Relaxed surfaces of SrMgSbF (P4/nmm)

Miller indices refer to the conventional cell with roughly a = 4.5 Å, c = 9.3 Å. A slab's termination, or an adsorbate's site, needn't be the most stable one. Unless it was free, the lattice is the bulk crystal's, which may come from another functional.

A (102) slab (8 F, 8 Mg, 8 Sb and 8 Sr atoms), relaxed in r2SCAN:
32
Lattice="4.4665 0 0 0 13.0013 0 0 0 26.7584" pbc="T T F"
Mg 3.35 2.586 7.691
F 3.35 8.823 7.912
Sb 3.35 12.752 7.95
Sb 1.117 3.934 8.617
Sr 1.117 9.911 8.629
Sr 3.35 6.577 8.763
Mg 1.117 1.033 9.136
F 1.117 7.498 9.401
Mg 3.35 12.582 10.793
F 3.35 6.016 11.101
Sb 3.35 9.744 11.369
Sr 3.35 3.594 11.716
Sr 1.117 6.952 11.957
Sb 1.117 0.868 12.056
Mg 1.117 11.076 12.545
F 1.117 4.526 12.571
F 3.35 3.063 14.187
Mg 3.35 9.514 14.214
Sb 3.35 6.721 14.702
Sr 3.35 0.637 14.802
Sr 1.117 3.995 15.042
Sb 1.117 10.847 15.389
F 1.117 1.573 15.657
Mg 1.117 8.009 15.966
F 3.35 0.091 17.357
Mg 3.35 6.556 17.623
Sr 1.117 1.012 17.996
Sb 3.35 3.655 18.142
Sr 3.35 10.68 18.129
Sb 1.117 7.839 18.808
F 1.117 11.767 18.846
Mg 1.117 5.003 19.067

A (101) slab (6 F, 6 Mg, 6 Sb and 6 Sr atoms), relaxed in r2SCAN:
24
Lattice="4.4665 0 0 0 10.4491 0 0 0 26.5245" pbc="T T F"
Mg 3.35 1.771 8.196
Sr 3.35 5.908 8.193
Sb 1.117 3.311 8.641
F 1.117 6.724 8.56
Sb 3.35 9.631 9.34
Mg 1.117 0.767 10.066
F 3.35 6.085 10.522
Sr 1.117 7.315 10.952
Sr 3.35 3.982 11.787
Mg 3.35 10.352 12.132
F 1.117 5.153 12.27
Sb 1.117 1.514 12.887
Sb 3.35 7.928 13.637
F 3.35 4.289 14.255
Mg 1.117 9.539 14.392
Sr 1.117 5.46 14.738
Sr 3.35 2.127 15.572
F 1.117 3.358 16.003
Mg 3.35 8.676 16.458
Sb 1.117 10.26 17.184
Sb 3.35 6.131 17.883
F 3.35 2.719 17.964
Sr 1.117 3.535 18.332
Mg 1.117 7.672 18.329

A (103) slab (8 F, 8 Mg, 8 Sb and 8 Sr atoms), relaxed in r2SCAN:
32
Lattice="4.4665 0 0 0 16.3946 0 0 0 25.0121" pbc="T T F"
Sb 3.35 2.538 7.78
Mg 3.35 5.379 7.945
F 1.117 13.972 8.007
Sr 1.117 16.261 8.155
Sb 1.117 6.528 9.104
Mg 1.117 3.617 9.201
F 3.35 11.471 9.226
Sr 3.35 9.142 9.784
Sr 1.117 12.489 9.836
F 1.117 9.897 10.505
Sb 3.35 15.434 10.469
Mg 3.35 1.928 10.613
Mg 1.117 0.091 11.933
Sr 3.35 5.612 12.048
F 3.35 8.103 11.969
Sb 1.117 2.925 12.053
F 1.117 6.433 13.044
Sr 1.117 8.924 12.964
Sb 3.35 11.611 12.959
Mg 3.35 14.445 13.079
Mg 1.117 12.608 14.399
F 3.35 4.64 14.507
Sb 1.117 15.497 14.543
Sr 3.35 2.048 15.176
Sr 1.117 5.394 15.229
F 1.117 3.066 15.786
Mg 3.35 10.919 15.811
Sb 3.35 8.009 15.908
Sr 3.35 14.67 16.857
F 3.35 0.565 17.005
Mg 1.117 9.157 17.067
Sb 1.117 11.998 17.232
